Relaxed structures from a DFT study of these cases:
- bulk wurtzite GaN; stress-free
- bulk fcc Ir; stress-free
- a shorted capacitor of wurtzite GaN (0001) between Ir(111) electrodes; 8 cation planes thick, fcc Ir strained to fit the film, abrupt single-domain model

They can include metastable forms, forms that only their symmetry keeps from distorting, and reference structures, such as a clean host or a free molecule. Many lattices were held, and may come from another functional. Learned potentials proposed many of the starting structures, and made any amorphous part.

A periodic stack of film and electrode (24 Ga, 20 Ir and 24 N atoms), relaxed in r2SCAN+rVV10 with its third lattice vector free:
68
Lattice="0 5.5101 0 -4.7719 2.7551 0 -1.5873 -0.9083 32.0166" pbc="T T T"
Ga -1.596 2.754 0.046
Ga -3.187 5.509 0.052
N -4.77 2.758 1.87
N -1.587 2.758 1.988
N -3.179 5.513 1.991
Ga -1.574 0.915 2.593
Ga -3.191 3.669 2.591
Ga -4.769 6.447 2.594
N -1.577 0.92 4.538
N -3.184 3.675 4.537
N -4.767 6.445 4.538
Ga -4.766 2.762 5.197
Ga -1.585 2.762 5.173
Ga -3.176 5.517 5.173
N -4.767 2.762 7.135
N -1.586 2.762 7.12
N -3.177 5.518 7.12
Ga -1.589 0.927 7.769
Ga -3.174 3.682 7.769
Ga -4.768 6.433 7.769
N -1.588 0.925 9.713
N -3.177 3.679 9.714
N -4.768 6.433 9.713
Ga -4.768 2.76 10.356
Ga -1.587 2.761 10.359
Ga -3.177 5.515 10.359
N -4.768 2.756 12.301
N -1.587 2.757 12.303
N -3.176 5.512 12.303
Ga -1.584 0.919 12.947
Ga -3.179 3.675 12.947
Ga -4.768 6.428 12.946
N -1.582 0.92 14.891
N -3.181 3.675 14.892
N -4.767 6.424 14.891
Ga -4.768 2.746 15.535
Ga -1.593 2.759 15.534
Ga -3.17 5.514 15.535
N -4.767 2.744 17.483
N -1.594 2.762 17.48
N -3.165 5.515 17.482
Ga -4.766 4.592 18.123
Ga -3.174 1.838 18.211
Ga -1.586 4.591 18.219
Ir -2.394 0.46 20.549
Ir -4.778 1.828 20.545
Ir -2.403 3.213 20.547
Ir -4.782 4.585 20.603
Ir -1.615 1.825 22.746
Ir -3.98 3.21 22.747
Ir -1.604 4.589 22.733
Ir -4 5.976 22.741
Ir -5.582 3.212 24.929
Ir -3.195 4.583 24.931
Ir -5.578 5.967 24.934
Ir -3.198 1.829 24.963
Ir -2.357 0.483 27.143
Ir -4.765 1.793 27.145
Ir -2.434 3.221 27.141
Ir -4.775 4.592 27.167
Ir -1.598 4.583 29.198
Ir -1.604 1.97 29.342
Ir -4.105 3.143 29.344
Ir -3.863 5.904 29.345
N -1.59 2.674 31.38
N -4.698 2.809 31.386
N -3.261 5.561 31.384
Ga -1.592 4.602 31.904
